Relaxed structures: Ce(001) on KCl(001) (rock salt structure)

The metal film is strained to fit the substrate, and the learned potential PET-MAD placed it. DFT then relaxed the substrate's upper half and the film's two nearest planes, with the rest of the film rigid.

The interface (36 Ce, 15 Cl and 15 K atoms), relaxed in r2SCAN+rVV10:
66
Lattice="4.4089 8.8178 0 -8.8178 4.4089 0 0 0 27.8166" pbc="T T F"
Cl 0 0 5.5
K -2.203 2.204 5.518
Cl -4.409 4.409 5.5
Cl 0 4.409 5.5
K -6.612 6.613 5.518
K -2.203 6.613 5.518
K 2.206 6.613 5.518
Cl -4.409 8.818 5.5
Cl 0 8.818 5.5
K -2.203 11.022 5.518
K 0 0 8.635
Cl -2.204 2.204 8.635
K -4.409 4.409 8.635
K 0 4.409 8.635
Cl -6.613 6.613 8.635
Cl -2.204 6.613 8.635
Cl 2.204 6.613 8.635
K -4.409 8.818 8.635
K 0 8.818 8.635
Cl -2.204 11.022 8.635
Cl -8.727 4.416 11.742
K -6.599 6.608 11.661
K 2.31 6.698 11.661
Cl -4.455 8.822 11.712
K -2.097 2.235 11.803
Cl -4.392 4.393 11.826
Cl 0.07 4.555 11.848
K -2.214 6.67 11.759
K -2.187 11.008 11.778
Cl 0.114 8.816 12.022
Ce -4.94 8.751 14.727
Ce -4.671 4.614 14.912
Ce 0.386 4.707 14.858
Ce 0.607 8.303 15.079
Ce -7.248 5.857 15.321
Ce -2.947 6.756 15.376
Ce -4.555 11.476 15.354
Ce -1.783 9.917 15.556
Ce -1.681 2.553 15.665
Ce 1.013 3.554 17.208
Ce -0.669 7.338 17.222
Ce 2.272 6.246 17.44
Ce -0.976 0.609 17.452
Ce -2.239 4.606 17.479
Ce 0.357 10.701 17.493
Ce -2.458 12.176 17.519
Ce -5.286 6.278 17.554
Ce -3.656 9.105 17.574
Ce -1.597 2.58 19.761
Ce -4.536 4.05 19.761
Ce -7.476 5.52 19.761
Ce -0.127 5.52 19.761
Ce -3.067 6.989 19.761
Ce -6.006 8.459 19.761
Ce 1.342 8.459 19.761
Ce -1.597 9.929 19.761
Ce -4.536 11.398 19.761
Ce 0.607 3.315 22.071
Ce -2.332 4.785 22.071
Ce -5.271 6.254 22.071
Ce 2.077 6.254 22.071
Ce -0.862 7.724 22.071
Ce -3.802 9.194 22.071
Ce 3.547 9.194 22.071
Ce 0.607 10.663 22.071
Ce -2.332 12.133 22.071

The strained film alone (36 Ce atoms), relaxed in r2SCAN+rVV10:
36
Lattice="4.4089 8.8178 0 -8.8178 4.4089 0 0 0 27.8166" pbc="T T F"
Ce -5.487 8.951 14.944
Ce 0.638 4.951 15.047
Ce -4.7 4.456 15.138
Ce -7.121 5.818 15.207
Ce -2.919 6.587 15.198
Ce 0.858 8.129 15.262
Ce -4.603 11.541 15.317
Ce -1.648 2.483 15.533
Ce -1.929 9.913 15.491
Ce -0.73 7.337 17.238
Ce 0.906 3.436 17.343
Ce -0.996 0.59 17.351
Ce -2.282 4.596 17.421
Ce -3.6 9.178 17.461
Ce 0.329 10.676 17.473
Ce -5.231 6.331 17.59
Ce 2.242 6.256 17.603
Ce -2.456 12.247 17.585
Ce -1.597 2.58 19.761
Ce -4.536 4.05 19.761
Ce -7.476 5.52 19.761
Ce -0.127 5.52 19.761
Ce -3.067 6.989 19.761
Ce -6.006 8.459 19.761
Ce 1.342 8.459 19.761
Ce -1.597 9.929 19.761
Ce -4.536 11.398 19.761
Ce 0.607 3.315 22.071
Ce -2.332 4.785 22.071
Ce -5.271 6.254 22.071
Ce 2.077 6.254 22.071
Ce -0.862 7.724 22.071
Ce -3.802 9.194 22.071
Ce 3.547 9.194 22.071
Ce 0.607 10.663 22.071
Ce -2.332 12.133 22.071

The substrate's slab alone (15 Cl and 15 K atoms), relaxed in r2SCAN+rVV10:
30
Lattice="4.4089 8.8178 0 -8.8178 4.4089 0 0 0 27.8166" pbc="T T F"
Cl 0 0 5.5
K -2.203 2.204 5.518
Cl -4.409 4.409 5.5
Cl 0 4.409 5.5
K -6.612 6.613 5.518
K -2.203 6.613 5.518
K 2.206 6.613 5.518
Cl -4.409 8.818 5.5
Cl 0 8.818 5.5
K -2.203 11.022 5.518
K 0 0 8.635
Cl -2.204 2.204 8.635
K -4.409 4.409 8.635
K 0 4.409 8.635
Cl -6.613 6.613 8.635
Cl -2.204 6.613 8.635
Cl 2.204 6.613 8.635
K -4.409 8.818 8.635
K 0 8.818 8.635
Cl -2.204 11.022 8.635
K -2.205 2.204 11.749
K -6.614 6.613 11.749
K -2.205 6.613 11.749
K 2.204 6.613 11.749
K -2.205 11.022 11.749
Cl 0 0 11.773
Cl -4.409 4.409 11.773
Cl 0 4.409 11.773
Cl -4.409 8.818 11.773
Cl 0 8.818 11.773

The strained film alone (36 Ce atoms), relaxed in r2SCAN+rVV10:
36
Lattice="4.4089 8.8178 0 -8.8178 4.4089 0 0 0 27.8166" pbc="T T F"
Ce -1.574 1.929 14.023
Ce -4.513 3.399 14.023
Ce -7.452 4.869 14.023
Ce -0.104 4.869 14.023
Ce -3.043 6.338 14.023
Ce -5.982 7.808 14.023
Ce 1.366 7.808 14.023
Ce -1.573 9.278 14.023
Ce -4.513 10.747 14.023
Ce 0.623 2.66 16.356
Ce -2.316 4.13 16.356
Ce -5.256 5.6 16.356
Ce 2.093 5.6 16.356
Ce -0.847 7.069 16.356
Ce -3.786 8.539 16.356
Ce 3.562 8.539 16.356
Ce 0.623 10.009 16.356
Ce -2.316 11.478 16.356
Ce -1.554 1.952 18.641
Ce -4.493 3.422 18.641
Ce -7.432 4.891 18.641
Ce -0.084 4.891 18.641
Ce -3.023 6.361 18.641
Ce -5.962 7.831 18.641
Ce 1.386 7.831 18.641
Ce -1.554 9.3 18.641
Ce -4.493 10.77 18.641
Ce 0.651 2.687 20.952
Ce -2.288 4.157 20.952
Ce -5.228 5.626 20.952
Ce 2.121 5.626 20.952
Ce -0.819 7.096 20.952
Ce -3.758 8.566 20.952
Ce 3.59 8.565 20.952
Ce 0.651 10.035 20.952
Ce -2.288 11.505 20.952
